Relaxed surfaces of Sr17Ti14O45 (Amm2)

Miller indices refer to the conventional cell with roughly a = 3.9 Å, b = 64.4 Å, c = 7.8 Å. A slab's termination, or an adsorbate's site, needn't be the most stable one. Unless it was free, the lattice is the bulk crystal's, which may come from another functional.

A (031) slab (180 O, 68 Sr and 56 Ti atoms), relaxed in r2SCAN+U with the first 132 atoms held:
304
Lattice="7.8267 0 0 0 34.2829 0 0 0 30.0881" pbc="T T F"
Sr 1.957 19.62 12
Sr 5.87 19.62 12
O 0 31.166 11.965
O 3.913 31.166 11.965
Ti 0 13.468 12.155
O 1.957 13.463 12.177
Ti 3.913 13.468 12.155
O 5.87 13.463 12.177
Sr 1.957 7.287 12.33
Sr 5.87 7.287 12.33
Ti 0 1.096 12.507
O 1.957 1.122 12.503
Ti 3.913 1.096 12.507
O 5.87 1.122 12.503
Sr 1.957 29.494 12.59
Sr 5.87 29.494 12.59
O 0 17.725 12.707
O 3.913 17.725 12.707
O 0 24.115 12.675
O 3.913 24.115 12.675
O 0 11.649 12.902
O 3.913 11.649 12.902
O 0 5.391 13.035
O 3.913 5.391 13.035
Ti 0 22.184 13.114
O 1.957 22.186 13.149
Ti 3.913 22.184 13.114
O 5.87 22.186 13.149
Sr 1.957 15.96 13.328
Sr 5.87 15.96 13.328
O 0 33.616 13.285
O 3.913 33.616 13.285
Ti 0 9.795 13.493
O 1.957 9.79 13.513
Ti 3.913 9.795 13.493
O 5.87 9.79 13.513
Sr 1.957 3.619 13.661
Sr 5.87 3.619 13.661
O 0 20.299 13.729
O 3.913 20.299 13.729
Ti 0 31.681 13.841
O 1.957 31.748 13.825
Ti 3.913 31.681 13.841
O 5.87 31.748 13.825
O 0 14.2 13.988
O 3.913 14.2 13.988
O 0 7.933 14.123
O 3.913 7.933 14.123
O 0 1.867 14.319
O 3.913 1.867 14.319
Sr 1.957 24.386 14.449
Sr 5.87 24.386 14.449
O 0 29.872 14.388
O 3.913 29.872 14.388
Ti 0 18.474 14.488
O 1.957 18.495 14.503
Ti 3.913 18.474 14.488
O 5.87 18.495 14.503
Sr 1.957 12.295 14.666
Sr 5.87 12.295 14.666
Ti 0 6.119 14.833
O 1.957 6.113 14.85
Ti 3.913 6.119 14.833
O 5.87 6.113 14.85
O 0 22.704 15.044
O 3.913 22.704 15.044
Sr 1.957 34.244 14.995
Sr 5.87 34.244 14.995
O 0 16.677 15.246
O 3.913 16.677 15.246
O 0 10.407 15.368
O 3.913 10.407 15.368
O 0 4.302 15.59
O 3.913 4.302 15.59
Sr 1.957 20.932 15.671
Sr 5.87 20.932 15.671
O 0 32.243 15.741
O 3.913 32.243 15.741
Ti 0 14.798 15.833
O 1.957 14.813 15.843
Ti 3.913 14.798 15.833
O 5.87 14.813 15.843
Sr 1.957 8.623 16.001
Sr 5.87 8.623 16.001
O 0 25.252 16.07
O 3.913 25.252 16.07
Ti 0 2.438 16.165
O 1.957 2.432 16.19
Ti 3.913 2.438 16.165
O 5.87 2.432 16.19
Sr 1.957 30.512 16.194
Sr 5.87 30.512 16.194
O 0 19.232 16.311
O 3.913 19.232 16.311
O 0 12.952 16.455
O 3.913 12.952 16.455
O 0 6.852 16.66
O 3.913 6.852 16.66
O 0 0.552 16.756
O 3.913 0.552 16.756
Ti 0 23.514 16.813
O 1.957 23.453 16.844
Ti 3.913 23.514 16.813
O 5.87 23.453 16.844
Sr 1.957 17.302 17.006
Sr 5.87 17.302 17.006
Ti 0 11.121 17.169
O 1.957 11.137 17.181
Ti 3.913 11.121 17.169
O 5.87 11.137 17.181
Sr 1.957 4.955 17.341
Sr 5.87 4.955 17.341
Ti 0 32.996 17.497
O 1.957 33.016 17.524
Ti 3.913 32.996 17.497
O 5.87 33.016 17.524
O 0 21.674 17.63
O 3.913 21.674 17.63
O 1.957 28.422 17.592
O 5.87 28.422 17.592
O 0 15.41 17.704
O 3.913 15.41 17.704
O 0 9.32 17.908
O 3.913 9.32 17.908
Sr 1.957 25.922 17.864
Sr 5.87 25.922 17.864
O 0 3.029 18.048
O 3.913 3.029 18.048
Ti 0 19.824 18.167
O 1.957 19.801 18.181
Ti 3.913 19.824 18.167
O 5.87 19.801 18.181
O 0 19.732 7.761
O 3.913 13.76 7.949
O 0 13.777 7.962
O 0 7.392 8.115
O 3.913 7.388 8.116
O 0 1.425 8.324
O 3.913 1.423 8.325
Sr 1.848 18.322 8.538
Sr 5.978 18.322 8.538
O 0 29.219 8.534
O 3.913 29.196 8.547
O 1.955 11.998 8.552
O 5.871 11.998 8.552
Ti 0 12.138 8.624
Ti 3.913 12.129 8.624
Sr 1.956 6.021 8.682
Sr 5.871 6.021 8.682
O 3.913 16.558 8.929
O 0 22.575 8.86
O 1.957 33.916 8.872
O 5.87 33.916 8.872
O 0 16.617 8.972
Sr 1.946 27.997 9.031
Sr 5.881 27.997 9.031
Ti 0 34.064 8.956
Ti 3.913 34.062 8.955
O 3.913 22.669 9.064
O 0 10.211 9.164
O 3.913 10.204 9.159
Ti 0 20.806 9.194
O 0 4.259 9.27
O 3.913 4.259 9.27
Sr 1.96 14.65 9.335
Sr 5.867 14.65 9.335
O 0 32.097 9.403
O 3.913 32.088 9.39
O 2.019 20.679 9.452
O 5.808 20.679 9.452
Ti 0 8.379 9.573
Ti 3.913 8.376 9.573
Ti 3.913 20.986 9.614
Sr 1.956 2.355 9.695
Sr 5.871 2.355 9.695
O 1.956 8.337 9.922
O 5.87 8.337 9.922
Ti 0 30.316 9.96
Ti 3.913 30.314 9.959
O 3.913 18.945 10.087
O 1.912 25.765 10.132
O 5.915 25.765 10.132
Sr 1.844 23.277 10.222
Sr 5.983 23.277 10.222
O 1.959 30.26 10.235
O 5.867 30.26 10.235
O 0 18.977 10.341
O 0 12.68 10.41
O 3.913 12.671 10.41
O 0 6.626 10.672
O 3.913 6.626 10.673
Ti 3.913 17.072 10.668
O 3.913 0.245 10.757
O 0 0.252 10.757
Ti 0 17.093 10.75
O 1.964 17.108 10.85
O 5.863 17.108 10.85
Sr 1.957 10.797 10.927
Sr 5.87 10.797 10.927
Ti 0 4.751 11.016
Ti 3.913 4.751 11.015
O 1.957 4.733 11.179
O 5.87 4.733 11.179
O 0 28.504 11.201
O 3.913 28.456 11.218
Sr 1.956 32.788 11.241
Sr 5.871 32.788 11.241
Sr 3.913 26.079 11.255
O 3.913 21.466 11.398
O 0 21.6 11.375
Sr 0 26.154 11.361
O 3.913 15.25 11.468
O 0 15.259 11.5
O 0 2.885 11.784
O 3.913 2.884 11.782
O 0 9.19 11.772
O 3.913 9.19 11.772
Sr 1.957 13.698 18.156
Sr 5.87 13.698 18.156
Ti 0 7.408 18.38
Ti 3.913 7.408 18.38
Sr 1.957 1.27 18.487
Sr 5.87 1.27 18.487
O 0 31.293 18.506
O 3.913 31.32 18.508
O 1.957 7.526 18.602
O 5.87 7.526 18.602
O 3.913 24.16 18.725
O 0 24.331 18.682
Sr 3.913 28.893 18.73
Sr 0 28.899 18.77
O 0 17.964 18.856
O 3.913 17.964 18.856
O 0 5.66 19.117
O 3.913 5.66 19.116
O 0 11.853 19.114
O 3.913 11.853 19.114
Sr 2.017 22.413 19.216
Sr 5.81 22.413 19.216
O 0 34.02 19.337
O 3.913 34.029 19.34
O 1.957 16.106 19.508
O 5.87 16.106 19.508
Ti 0 16.181 19.508
Ti 3.913 16.182 19.508
Sr 1.957 9.926 19.577
Sr 5.87 9.926 19.577
Ti 0 3.781 19.836
O 1.957 3.844 19.818
Ti 3.913 3.783 19.837
O 5.87 3.844 19.818
O 3.913 26.667 19.844
Sr 1.963 32.047 20.043
Sr 5.864 32.047 20.043
O 0 20.28 20.233
O 3.913 20.281 20.235
Ti 0 24.809 20.406
O 0 26.711 20.393
O 0 14.304 20.451
O 3.913 14.305 20.452
O 0 8.04 20.564
O 3.913 8.04 20.563
Sr 1.955 18.582 20.568
Sr 5.871 18.582 20.568
O 1.903 24.825 20.587
O 5.923 24.825 20.587
Ti 3.913 24.899 20.616
O 0 2.14 20.81
O 3.913 2.143 20.816
Ti 0 12.446 20.805
Ti 3.913 12.446 20.805
Sr 1.957 6.224 20.89
Sr 5.87 6.224 20.89
Ti 0 0.03 21.131
Ti 3.913 0.036 21.132
O 3.913 22.832 21.127
O 0 22.879 21.1
O 1.957 12.579 21.17
O 5.87 12.579 21.17
O 0 16.83 21.355
O 3.913 16.831 21.356
O 1.955 0.39 21.472
O 5.872 0.39 21.472
O 0 10.561 21.54
O 3.913 10.561 21.54
O 0 32.619 21.556
O 3.913 32.627 21.56
O 0 4.638 21.661
O 3.913 4.642 21.66
Sr 2.073 27.072 21.696
Sr 5.754 27.072 21.696
Sr 1.956 15.148 21.761
Sr 5.87 15.148 21.761
Ti 0 21.241 21.754
Ti 3.913 21.229 21.777
Sr 1.955 2.841 22.06
Sr 5.872 2.841 22.06
Ti 0 8.894 22.121
Ti 3.913 8.894 22.121
O 1.947 20.853 22.148
O 5.88 20.853 22.148
O 3.913 25.692 22.264
O 1.957 8.543 22.51
O 5.87 8.543 22.51

A (001) slab (135 O, 51 Sr and 42 Ti atoms), relaxed in r2SCAN+U with the first 76 atoms held:
228
Lattice="3.9134 0 0 0 64.4328 0 0 0 25.5364" pbc="T T F"
Sr 1.957 29.775 11.608
Sr 1.957 34.658 11.608
Sr 1.957 6.382 11.748
Sr 1.957 58.051 11.748
Sr 1.957 2.718 11.781
O 0 4.502 11.765
O 0 8.198 11.768
Sr 1.957 10.25 11.761
O 0 12.266 11.77
Sr 1.957 14.155 11.757
O 0 16.048 11.772
Sr 1.957 18.062 11.758
O 0 20.084 11.772
Sr 1.957 21.964 11.754
O 0 23.835 11.774
Sr 1.957 25.857 11.757
O 0 27.993 11.774
O 0 36.44 11.774
Sr 1.957 38.576 11.757
O 0 40.598 11.774
Sr 1.957 42.469 11.754
O 0 44.349 11.772
Sr 1.957 46.371 11.758
O 0 48.385 11.772
Sr 1.957 50.278 11.757
O 0 52.167 11.77
Sr 1.957 54.183 11.761
O 0 56.235 11.768
O 0 59.93 11.765
Sr 1.957 61.715 11.781
O 1.957 32.216 12.207
Sr 0 32.216 13.424
O 0 2.459 13.6
O 0 25.904 13.614
O 0 38.529 13.614
O 0 61.974 13.6
Ti 0 4.345 13.704
O 1.957 4.414 13.712
Ti 0 8.276 13.715
O 1.957 8.303 13.72
O 0 10.252 13.65
Ti 0 12.193 13.707
O 1.957 12.206 13.726
Ti 0 16.103 13.708
O 1.957 16.114 13.726
O 0 18.068 13.664
Ti 0 20.015 13.71
O 1.957 20.026 13.725
Ti 0 23.929 13.703
O 1.957 23.944 13.725
Ti 0 27.886 13.682
O 1.957 27.876 13.714
Ti 0 36.547 13.682
O 1.957 36.557 13.714
Ti 0 40.503 13.703
O 1.957 40.489 13.725
Ti 0 44.417 13.71
O 1.957 44.407 13.725
O 0 46.365 13.664
Ti 0 48.33 13.708
O 1.957 48.319 13.726
Ti 0 52.24 13.707
O 1.957 52.227 13.726
O 0 54.181 13.65
O 1.957 56.13 13.72
Ti 0 56.157 13.715
O 1.957 60.019 13.712
Ti 0 60.088 13.704
O 0 6.354 13.843
O 0 14.158 13.787
O 0 21.981 13.801
O 0 42.451 13.801
O 0 50.275 13.787
O 0 58.078 13.843
O 0 29.85 13.929
O 0 34.583 13.929
O 0 4.206 7.835
O 0 8.293 7.841
O 0 12.138 7.85
O 0 16.116 7.847
O 0 19.971 7.845
O 0 27.738 7.805
O 0 36.695 7.805
O 0 44.462 7.845
O 0 48.317 7.847
O 0 52.295 7.85
O 0 56.14 7.841
O 0 60.227 7.835
O 0 23.947 7.855
O 0 40.486 7.855
Sr 1.957 2.616 8.047
Sr 1.957 6.467 8.036
Sr 1.957 10.314 8.039
Sr 1.957 14.197 8.038
Sr 1.957 18.076 8.04
Sr 1.957 21.951 8.043
Sr 1.957 29.425 7.995
Sr 1.957 35.007 7.995
Sr 1.957 42.481 8.043
Sr 1.957 46.357 8.04
Sr 1.957 50.236 8.038
Sr 1.957 54.119 8.039
Sr 1.957 57.966 8.036
Sr 1.957 61.817 8.047
Sr 1.957 25.775 8.05
Sr 1.957 38.658 8.05
O 1.957 0 8.224
Sr 0 0 9.489
O 0 29.74 9.608
O 0 34.693 9.608
O 0 6.31 9.687
O 0 14.145 9.743
O 0 21.953 9.741
O 0 42.48 9.741
O 0 50.288 9.743
O 0 58.123 9.687
Ti 0 4.411 9.783
O 1.957 4.382 9.795
Ti 0 8.339 9.784
O 1.957 8.275 9.792
O 0 10.229 9.837
Ti 0 12.239 9.78
O 1.957 12.188 9.791
Ti 0 16.128 9.777
O 1.957 16.097 9.79
O 0 18.052 9.831
Ti 0 20.021 9.775
O 1.957 20 9.79
Ti 0 23.909 9.792
O 1.957 23.894 9.799
Ti 0 27.84 9.794
O 1.957 27.771 9.789
Ti 0 36.593 9.794
O 1.957 36.661 9.789
Ti 0 40.524 9.792
O 1.957 40.539 9.799
Ti 0 44.412 9.775
O 1.957 44.433 9.79
O 0 46.381 9.831
Ti 0 48.304 9.777
O 1.957 48.336 9.79
Ti 0 52.194 9.78
O 1.957 52.245 9.791
O 0 54.204 9.837
Ti 0 56.094 9.784
O 1.957 56.158 9.792
Ti 0 60.022 9.783
O 1.957 60.051 9.795
O 0 2.36 9.905
O 0 25.855 9.866
O 0 38.578 9.866
O 0 62.073 9.905
O 0 4.365 15.64
O 0 27.604 15.642
O 0 36.829 15.642
O 0 60.068 15.64
Sr 1.957 2.345 15.737
O 0 8.389 15.673
O 0 12.149 15.671
O 0 16.15 15.672
O 0 19.934 15.672
O 0 23.955 15.665
O 0 40.478 15.665
O 0 44.499 15.672
O 0 48.283 15.672
O 0 52.284 15.671
O 0 56.043 15.673
Sr 1.957 62.087 15.737
Sr 1.957 6.321 15.801
Sr 1.957 10.241 15.828
Sr 1.957 14.143 15.812
Sr 1.957 18.044 15.816
Sr 1.957 21.947 15.801
Sr 1.957 25.814 15.798
Sr 1.957 29.52 15.833
Sr 1.957 34.913 15.833
Sr 1.957 38.619 15.798
Sr 1.957 42.486 15.801
Sr 1.957 46.388 15.816
Sr 1.957 50.29 15.812
Sr 1.957 54.192 15.828
Sr 1.957 58.112 15.801
O 1.957 0 16.44
O 0 29.59 17.329
O 0 34.843 17.329
O 0 2.448 17.469
Ti 0 4.28 17.475
O 0 6.39 17.547
Ti 0 8.255 17.52
Ti 0 12.17 17.528
Ti 0 16.102 17.526
Ti 0 20.001 17.526
Ti 0 23.924 17.533
Ti 0 27.818 17.515
Ti 0 36.614 17.515
Ti 0 40.509 17.533
Ti 0 44.432 17.526
Ti 0 48.331 17.526
Ti 0 52.263 17.528
Ti 0 56.178 17.52
O 0 58.043 17.547
Ti 0 60.153 17.475
O 0 61.985 17.469
O 1.957 4.385 17.594
O 1.957 8.325 17.597
O 1.957 12.219 17.59
O 0 14.154 17.584
O 1.957 16.084 17.59
O 1.957 19.951 17.591
O 0 21.873 17.589
O 1.957 23.807 17.573
O 1.957 27.699 17.583
O 1.957 36.734 17.583
O 1.957 40.626 17.573
O 0 42.559 17.589
O 1.957 44.482 17.591
O 1.957 48.349 17.59
O 0 50.279 17.584
O 1.957 52.214 17.59
O 1.957 56.108 17.597
O 1.957 60.047 17.594
Sr 0 0 17.738
O 0 10.285 17.665
O 0 18.013 17.661
O 0 25.731 17.705
O 0 38.702 17.705
O 0 46.419 17.661
O 0 54.147 17.665

A (013) slab (180 O, 68 Sr and 56 Ti atoms), relaxed in r2SCAN+U with the first 129 atoms held:
304
Lattice="3.9134 0 0 0 96.7282 0 0 0 27.5056" pbc="T T F"
O 0 10.083 11.647
O 1.957 12.038 11.644
O 0 13.992 11.626
Sr 1.957 57.947 11.728
O 0 60.081 11.658
Ti 0 8.112 11.791
O 1.957 8.138 11.795
O 0 55.927 11.826
O 0 2.294 11.911
Ti 0 4.183 11.94
O 1.957 4.252 11.945
Sr 1.957 54.057 11.882
O 1.957 64.319 11.92
O 0 6.196 11.997
Sr 1.957 50.158 12.044
O 0 52.179 11.976
O 0 48.147 12.139
O 0 94.109 12.11
Sr 1.957 46.254 12.201
O 0 44.367 12.29
Ti 0 92.228 12.291
O 1.957 92.16 12.301
Sr 1.957 42.352 12.363
Sr 1.957 38.487 12.506
O 0 40.303 12.452
O 0 86.324 12.475
Ti 0 88.301 12.46
O 1.957 88.275 12.466
O 0 90.226 12.51
O 0 36.61 12.598
Ti 0 84.387 12.61
O 1.957 84.375 12.63
Sr 1.957 34.828 12.686
O 0 78.515 12.805
Ti 0 80.48 12.77
O 1.957 80.47 12.788
O 0 82.426 12.77
Sr 1.957 29.396 12.906
Ti 0 76.571 12.93
O 1.957 76.561 12.944
Sr 1.957 25.734 13.021
O 0 27.613 12.962
O 0 23.92 13.115
Sr 0 64.368 13.136
O 0 70.683 13.072
O 1.957 72.646 13.103
Ti 0 72.66 13.081
O 0 74.61 13.1
Sr 1.957 21.87 13.191
Ti 0 68.706 13.219
Sr 1.957 17.968 13.344
O 0 19.856 13.281
O 1.957 68.717 13.251
O 0 16.076 13.436
Sr 1.957 14.064 13.503
O 0 66.753 13.545
O 0 12.044 13.599
O 0 58.069 13.582
O 1.957 60.043 13.602
Ti 0 60.052 13.569
Sr 1.957 10.165 13.657
O 0 62.025 13.737
Sr 1.957 2.355 13.826
Sr 1.957 6.275 13.817
O 0 8.297 13.752
Ti 0 56.099 13.75
O 1.957 56.115 13.772
O 0 4.142 13.92
O 0 50.241 13.948
Ti 0 52.189 13.915
O 1.957 52.2 13.929
O 0 54.157 13.927
Sr 1.957 94.203 14.023
Ti 0 48.279 14.071
O 1.957 48.291 14.089
O 0 42.431 14.25
Ti 0 44.373 14.228
O 1.957 44.386 14.247
O 0 46.34 14.229
Sr 1.957 90.295 14.331
O 0 92.429 14.261
Ti 0 40.459 14.394
O 1.957 40.486 14.398
O 0 88.275 14.429
O 0 34.642 14.514
Ti 0 36.531 14.543
O 1.957 36.6 14.548
Sr 1.957 86.405 14.485
O 1.957 96.667 14.523
O 0 38.544 14.6
Sr 1.957 82.506 14.647
O 0 84.527 14.579
O 0 29.729 14.713
O 0 80.495 14.742
Sr 1.957 78.602 14.804
Ti 0 27.848 14.894
O 1.957 27.779 14.904
O 0 76.715 14.893
Sr 1.957 74.7 14.966
O 0 21.944 15.078
Ti 0 23.921 15.063
O 1.957 23.894 15.069
O 0 25.846 15.113
Sr 1.957 70.835 15.109
O 0 72.651 15.055
Ti 0 20.007 15.213
O 1.957 19.995 15.233
O 0 68.958 15.201
Sr 1.957 67.176 15.289
O 0 14.135 15.408
Ti 0 16.1 15.372
O 1.957 16.09 15.39
O 0 18.046 15.373
Ti 0 12.191 15.532
O 1.957 12.181 15.547
Sr 1.957 61.744 15.509
Sr 1.957 58.082 15.624
O 0 59.961 15.565
O 0 6.303 15.675
Ti 0 8.28 15.684
O 1.957 8.266 15.706
O 0 10.23 15.703
O 0 56.268 15.717
Sr 0 96.716 15.739
Ti 0 4.325 15.822
Sr 1.957 54.218 15.794
O 1.957 4.337 15.854
Sr 1.957 50.316 15.947
O 0 52.204 15.884
O 0 59.688 7.723
O 0 55.907 7.904
Sr 1.957 61.408 7.879
Sr 1.957 57.724 8.031
O 0 51.929 8.055
O 0 48.079 8.215
Sr 1.957 53.874 8.174
Sr 1.957 49.988 8.329
O 0 44.1 8.379
O 0 40.252 8.525
Sr 1.957 46.115 8.486
Sr 1.957 42.248 8.644
O 0 36.171 8.683
Sr 1.957 38.411 8.795
O 0 27.756 9.024
Sr 1.957 34.576 8.954
O 0 23.669 9.195
Sr 1.957 29.346 9.175
O 1.957 31.991 9.245
Sr 1.957 25.493 9.315
O 0 19.825 9.359
O 0 61.763 9.445
O 0 15.829 9.527
Sr 1.957 21.646 9.475
Sr 1.957 17.759 9.637
O 0 12.012 9.687
O 1.957 59.8 9.706
Ti 0 59.859 9.674
Sr 1.957 13.882 9.803
Ti 0 55.917 9.829
O 0 57.883 9.849
O 0 7.984 9.854
O 0 53.977 9.87
O 1.957 55.921 9.85
O 0 4.196 9.963
Sr 1.957 10.006 9.971
Ti 0 52.02 9.974
O 1.957 52.028 9.998
Sr 1.957 6.185 10.13
Ti 0 48.128 10.147
O 0 50.081 10.12
Sr 1.957 2.509 10.243
O 0 46.171 10.189
O 1.957 48.126 10.157
Ti 0 44.245 10.312
O 1.957 44.219 10.316
O 0 92.058 10.331
O 0 38.341 10.449
O 0 42.262 10.44
Sr 0 32.021 10.509
O 1.957 40.309 10.474
Ti 0 40.354 10.47
O 0 88.285 10.529
Sr 1.957 93.765 10.476
Ti 0 36.434 10.626
O 1.957 36.419 10.635
O 0 84.256 10.689
Sr 1.957 90.081 10.655
O 0 34.406 10.821
O 0 80.424 10.846
Sr 1.957 86.24 10.81
O 0 25.725 10.958
Ti 0 27.62 10.979
O 1.957 27.656 10.989
O 0 29.686 11.016
O 0 76.412 11.009
Sr 1.957 82.363 10.967
Ti 0 23.693 11.139
O 1.957 23.764 11.144
O 0 72.589 11.149
Sr 1.957 78.48 11.123
O 0 17.893 11.33
Ti 0 19.794 11.291
O 1.957 19.85 11.301
O 0 21.812 11.267
O 0 68.432 11.301
Sr 1.957 74.598 11.28
Sr 1.957 70.751 11.431
Ti 0 15.902 11.456
O 1.957 15.944 11.462
Ti 0 12.014 11.618
Sr 1.957 61.815 11.569
Sr 1.957 66.869 11.561
O 0 48.442 15.996
O 0 94.312 15.976
O 0 2.397 16.084
O 0 90.339 16.133
Ti 0 92.505 16.096
O 0 44.412 16.185
O 1.957 92.355 16.199
O 0 40.654 16.343
Sr 1.957 46.413 16.271
O 1.957 88.403 16.32
Ti 0 88.496 16.264
Sr 1.957 42.516 16.44
Ti 0 84.579 16.431
O 0 36.63 16.474
O 0 82.552 16.524
O 1.957 84.492 16.465
O 0 86.438 16.476
Sr 1.957 38.596 16.565
Ti 0 80.632 16.586
O 1.957 80.623 16.627
Sr 1.957 34.615 16.662
Ti 0 76.723 16.745
O 0 27.907 16.828
Sr 1.957 29.926 16.847
O 0 74.827 16.825
O 1.957 76.756 16.779
O 0 78.692 16.776
O 0 67.074 16.868
Ti 0 72.774 16.915
O 1.957 72.891 16.908
O 0 23.887 17.024
Sr 1.957 25.956 17.07
O 0 61.98 17.085
Ti 0 68.842 17.079
O 1.957 68.974 17.108
O 0 70.961 17.113
O 0 20.131 17.174
O 0 16.133 17.336
Sr 1.957 22.042 17.255
Sr 1.957 18.142 17.396
Ti 0 60.237 17.423
O 0 12.35 17.49
O 1.957 32.302 17.455
O 1.957 60.098 17.474
O 0 8.332 17.648
Sr 1.957 14.242 17.557
O 1.957 56.169 17.597
Ti 0 56.31 17.58
O 0 58.114 17.648
Sr 1.957 10.335 17.699
Ti 0 52.373 17.726
O 0 54.228 17.674
O 0 4.676 17.774
Sr 1.957 6.465 17.844
O 1.957 52.299 17.779
O 1.957 48.437 17.901
Ti 0 48.488 17.86
O 0 50.361 17.931
Sr 1.957 2.763 18.007
Ti 0 44.526 18.043
O 0 46.501 17.995
O 1.957 44.564 18.106
Ti 0 40.602 18.196
O 0 42.634 18.25
Ti 0 36.623 18.312
O 0 38.734 18.297
O 1.957 40.669 18.27
O 0 34.792 18.383
O 1.957 36.733 18.425
O 0 29.895 18.58
Ti 0 28.062 18.658
O 0 25.962 18.816
O 1.957 27.964 18.78
Sr 0 32.35 18.751
O 1.957 24.031 18.944
Ti 0 24.092 18.865
Ti 0 20.179 19.03
O 1.957 20.142 19.095
O 0 22.077 19.091
Ti 0 16.249 19.187
O 0 18.21 19.166
Ti 0 12.35 19.345
O 1.957 16.28 19.251
O 1.957 12.412 19.41
O 0 14.354 19.399
O 0 2.742 19.517
Ti 0 8.423 19.51
O 0 10.489 19.483
Ti 0 4.522 19.643
O 1.957 8.55 19.553
O 1.957 4.646 19.717
O 0 6.628 19.75

A (051) slab (90 O, 34 Sr and 28 Ti atoms), relaxed in r2SCAN+U with the first 57 atoms held:
152
Lattice="3.9134 0 0 0 37.6779 0 0 0 28.4796" pbc="T T F"
O 0 14.073 11.759
O 0 28.993 11.851
Sr 1.957 9.663 11.999
Sr 1.957 24.814 11.974
Ti 0 35.949 12.047
O 1.957 35.947 12.065
O 0 16.848 12.226
O 0 5.29 12.307
O 0 31.679 12.372
Ti 0 12.364 12.646
Sr 1.957 0.955 12.705
O 1.957 12.344 12.664
O 1.957 27.266 12.746
Ti 0 27.203 12.775
O 0 7.944 13.052
O 0 19.554 13.106
O 0 34.315 13.144
Sr 1.957 15.014 13.32
Ti 0 3.633 13.363
O 1.957 3.651 13.373
Sr 1.957 29.942 13.407
O 0 10.641 13.616
O 0 25.535 13.664
O 0 37.025 13.696
Ti 0 17.747 13.913
O 1.957 17.755 13.946
Sr 1.957 6.322 14.021
Ti 0 32.599 14.071
O 1.957 32.598 14.097
O 0 2.011 14.439
O 0 13.293 14.382
O 0 28.124 14.528
Ti 0 9.011 14.671
O 1.957 9.009 14.694
Sr 1.957 35.296 14.734
Sr 1.957 20.166 14.793
O 0 16.017 14.883
O 0 4.711 15.015
O 0 30.865 15.019
Sr 1.957 11.683 15.336
Sr 1.957 26.514 15.31
Ti 0 0.289 15.39
O 1.957 0.31 15.399
O 0 18.632 15.704
O 0 7.372 15.758
O 0 33.546 15.804
Sr 1.957 2.982 16.048
Ti 0 14.375 15.983
O 1.957 14.399 15.994
Ti 0 29.205 16.104
O 1.957 29.23 16.127
O 0 21.331 16.213
O 0 10.086 16.326
O 0 36.278 16.348
Ti 0 5.668 16.699
Sr 1.957 17.016 16.665
Sr 1.957 31.982 16.728
O 1.957 5.103 7.715
O 0 8.962 7.818
O 0 35.464 7.755
O 0 23.688 8.082
Ti 0 4.864 8.165
Sr 1.957 16.232 8.293
O 0 0.63 8.41
O 0 11.916 8.43
O 0 26.679 8.44
Sr 1.957 31.194 8.377
Sr 1.957 36.816 8.542
Sr 1.957 7.792 8.601
O 1.957 33.686 8.607
Ti 0 34.064 8.801
O 0 14.811 8.889
Sr 1.957 22.673 8.85
O 0 29.575 9.044
Ti 0 10.261 9.07
O 0 3.452 9.161
Ti 0 25.115 9.251
O 0 6.106 9.456
O 1.957 10.192 9.481
O 0 17.344 9.546
O 0 32.145 9.519
O 1.957 25.054 9.57
Sr 1.957 12.716 9.71
Sr 1.957 27.668 9.68
Ti 0 1.466 9.926
O 1.957 1.648 10.176
O 1.957 20.555 10.283
O 0 8.63 10.517
O 0 34.776 10.488
Ti 0 15.583 10.551
O 1.957 15.672 10.647
Ti 0 30.42 10.666
Sr 1.957 4.145 10.802
O 1.957 30.618 10.76
O 0 23.482 10.921
O 0 11.395 11.102
Sr 1.957 18.248 11.077
O 0 26.348 11.107
O 0 37.59 11.1
O 1.957 6.888 11.349
Ti 0 7.014 11.288
Sr 0 21.218 11.324
Sr 1.957 33.21 11.329
O 0 2.634 11.836
O 1.957 5.832 16.9
Sr 1.957 8.405 17.135
O 0 1.198 17.169
O 0 12.794 17.238
Ti 0 19.72 17.211
O 1.957 24.862 17.235
O 1.957 19.756 17.33
Ti 0 34.636 17.283
O 1.957 34.71 17.448
Sr 1.957 22.512 17.539
O 0 27.78 17.492
O 0 4.012 17.635
O 0 15.579 17.635
O 0 30.573 17.737
Sr 1.957 37.538 17.942
Ti 0 11.136 17.998
O 1.957 10.936 18.073
Sr 0 25.539 18.271
O 0 18.233 18.562
O 1.957 2.357 18.694
O 0 6.53 18.749
Sr 1.957 28.893 18.715
O 0 33.196 18.667
Ti 0 2.44 18.902
Sr 1.957 13.702 18.998
O 0 20.735 19.125
O 0 9.21 19.189
Ti 0 16.276 19.312
O 0 23.369 19.339
O 0 35.751 19.289
Sr 1.957 4.807 19.356
Ti 0 31.211 19.439
O 1.957 16.647 19.535
Sr 1.957 19.16 19.709
O 1.957 31.568 19.669
O 0 11.751 19.816
Sr 1.957 34.118 19.816
O 0 0.672 19.946
Ti 0 7.672 20.059
O 0 3.632 20.221
O 0 14.754 20.176
O 0 29.608 20.173
Ti 0 21.99 20.386
Sr 1.957 10.421 20.457
O 1.957 7.696 20.589
Ti 0 36.819 20.715
O 1.957 21.711 20.886
O 1.957 36.429 21.177
